Relaxed structures: Im-3m V(100) on P63/mmc MgMoN2(0001)

5 cells of V(100) on 6 of MgMoN2(0001), with [001] along [11-20]; the film is strained by +1.4% and −2.4% in the plane and +0.6% along its normal. The learned potential PET-MAD placed the film on the substrate, for up to three pairs of terminations. DFT then relaxed up to 6 Å on each side of the interface, with the rest of the substrate held and the rest of the film rigid, and the same atoms of each slab alone.

The interface (Mg30Mo30N60V40), relaxed in r2SCAN+rVV10:
160
Lattice="2.9063 0 0 0 15.1015 0 0 0 51.2" pbc="T T F"
Mg 0.004 0.036 6.625
Mg 0.004 5.069 6.625
Mg 0.004 10.103 6.625
N 1.456 4.212 7.798
N 1.456 9.246 7.798
N 1.456 14.28 7.798
N 0.002 1.663 7.865
N 0.002 6.696 7.865
N 0.002 11.73 7.865
Mo 0 3.339 9.039
Mo 0 8.373 9.039
Mo 0 13.406 9.039
Mo 1.454 0.851 9.107
Mo 1.454 5.885 9.107
Mo 1.454 10.919 9.107
N 1.454 4.181 10.346
N 1.454 9.215 10.346
N 1.454 14.249 10.346
N 0.001 1.691 10.387
N 0.001 6.725 10.387
N 0.001 11.759 10.387
Mg 1.454 2.523 11.684
Mg 0.001 5.031 11.68
Mg 1.454 7.557 11.684
Mg 0.001 10.065 11.68
Mg 1.454 12.591 11.684
Mg 0.001 15.099 11.68
N 1.453 0.839 13.024
N 0 3.356 13.024
N 1.453 5.873 13.024
N 0 8.39 13.024
N 1.453 10.907 13.024
N 0 13.424 13.024
Mo 0 1.678 14.316
Mo 1.453 4.195 14.316
Mo 0 6.712 14.316
Mo 1.453 9.229 14.316
Mo 0 11.746 14.316
Mo 1.453 14.263 14.316
N 1.453 0.839 15.609
N 0 3.356 15.609
N 1.453 5.873 15.609
N 0 8.39 15.609
N 1.453 10.907 15.609
N 0 13.424 15.609
Mg 0 0 16.943
Mg 1.453 2.517 16.943
Mg 0 5.034 16.943
Mg 1.453 7.551 16.943
Mg 0 10.068 16.943
Mg 1.453 12.585 16.943
N 0 1.678 18.276
N 1.453 4.195 18.276
N 0 6.712 18.276
N 1.453 9.229 18.276
N 0 11.746 18.276
N 1.453 14.263 18.276
Mo 1.453 0.839 19.569
Mo 0 3.356 19.569
Mo 1.453 5.873 19.569
Mo 0 8.39 19.569
Mo 1.453 10.907 19.569
Mo 0 13.424 19.569
N 0 1.678 20.861
N 1.453 4.195 20.861
N 0 6.712 20.861
N 1.453 9.229 20.861
N 0 11.746 20.861
N 1.453 14.263 20.861
Mg 0 0 22.195
Mg 1.453 2.517 22.195
Mg 0 5.034 22.195
Mg 1.453 7.551 22.195
Mg 0 10.068 22.195
Mg 1.453 12.585 22.195
N 1.453 0.839 23.529
N 0 3.356 23.529
N 1.453 5.873 23.529
N 0 8.39 23.529
N 1.453 10.907 23.529
N 0 13.424 23.529
Mo 0 1.678 24.821
Mo 1.453 4.195 24.821
Mo 0 6.712 24.821
Mo 1.453 9.229 24.821
Mo 0 11.746 24.821
Mo 1.453 14.263 24.821
N 1.453 0.839 26.113
N 0 3.356 26.113
N 1.453 5.873 26.113
N 0 8.39 26.113
N 1.453 10.907 26.113
N 0 13.424 26.113
Mg 0 0.005 27.49
Mg 1.453 2.505 27.491
Mg 0 5.033 27.459
Mg 1.453 7.548 27.453
Mg 0 10.078 27.452
Mg 1.453 12.587 27.48
N 1.452 9.244 28.738
N 0 1.663 28.846
N 1.453 4.196 28.775
N 2.906 6.703 28.763
N 2.905 11.743 28.797
N 1.453 14.278 28.81
Mo 2.906 8.408 30.017
Mo 0 3.381 30.072
Mo 1.453 5.87 30.07
Mo 1.452 10.878 30.081
Mo 2.906 13.427 30.085
Mo 1.453 0.824 30.166
N 1.452 9.202 31.24
N 1.453 4.245 31.298
N 2.906 6.739 31.288
N 2.905 11.698 31.349
N 1.453 14.222 31.334
N 0 1.71 31.41
Mg 1.454 2.671 32.524
Mg 1.453 7.555 32.472
Mg 1.451 12.515 32.515
V 2.904 4.85 34.29
V 2.905 10.538 34.255
V 2.897 14.006 34.511
V 0.002 1.488 34.588
V 0.001 7.846 34.84
V 1.457 3.237 35.591
V 1.455 12.272 35.556
V 1.456 6.154 35.793
V 1.456 0.181 35.941
V 1.457 9.369 35.906
V 0.007 4.699 37.212
V 0.008 10.839 37.247
V 0.01 1.786 37.318
V 0.006 13.721 37.298
V 0.008 7.723 37.411
V 1.465 3.223 38.771
V 1.465 6.219 38.821
V 1.465 9.272 38.849
V 1.464 12.283 38.773
V 1.466 0.196 38.869
V 0.013 1.702 40.276
V 0.013 4.723 40.276
V 0.013 7.743 40.276
V 0.013 10.763 40.276
V 0.013 13.784 40.276
V 1.466 0.191 41.807
V 1.466 3.212 41.807
V 1.466 6.232 41.807
V 1.466 9.252 41.807
V 1.466 12.273 41.807
V 0.013 1.698 43.312
V 0.013 4.718 43.312
V 0.013 7.739 43.312
V 0.013 10.759 43.312
V 0.013 13.78 43.312
V 1.464 0.185 44.663
V 1.464 3.206 44.663
V 1.464 6.226 44.663
V 1.464 9.246 44.663
V 1.464 12.267 44.663

The strained slab of Im-3m V(100) alone (V40), relaxed in r2SCAN+rVV10:
40
Lattice="2.9063 0 0 0 15.1015 0 0 0 24" pbc="T T F"
V 0.022 1.692 6.913
V 0.022 4.712 6.913
V 0.022 7.732 6.913
V 0.022 10.753 6.913
V 0.022 13.773 6.913
V 1.477 0.184 8.227
V 1.477 3.204 8.227
V 1.477 6.225 8.227
V 1.477 9.245 8.227
V 1.477 12.265 8.227
V 0.026 1.695 9.721
V 0.026 4.716 9.721
V 0.026 7.736 9.721
V 0.026 10.756 9.721
V 0.026 13.777 9.721
V 1.48 0.186 11.261
V 1.48 3.207 11.261
V 1.48 6.227 11.261
V 1.48 9.248 11.261
V 1.48 12.268 11.261
V 0.027 1.697 12.726
V 0.027 4.718 12.726
V 0.027 7.738 12.726
V 0.027 10.758 12.726
V 0.027 13.779 12.726
V 1.48 0.186 14.257
V 1.48 3.207 14.257
V 1.48 6.227 14.257
V 1.48 9.247 14.257
V 1.48 12.268 14.257
V 0.027 1.693 15.763
V 0.027 4.713 15.763
V 0.027 7.734 15.763
V 0.027 10.754 15.763
V 0.027 13.774 15.763
V 1.478 0.18 17.113
V 1.478 3.201 17.113
V 1.478 6.221 17.113
V 1.478 9.241 17.113
V 1.478 12.261 17.113
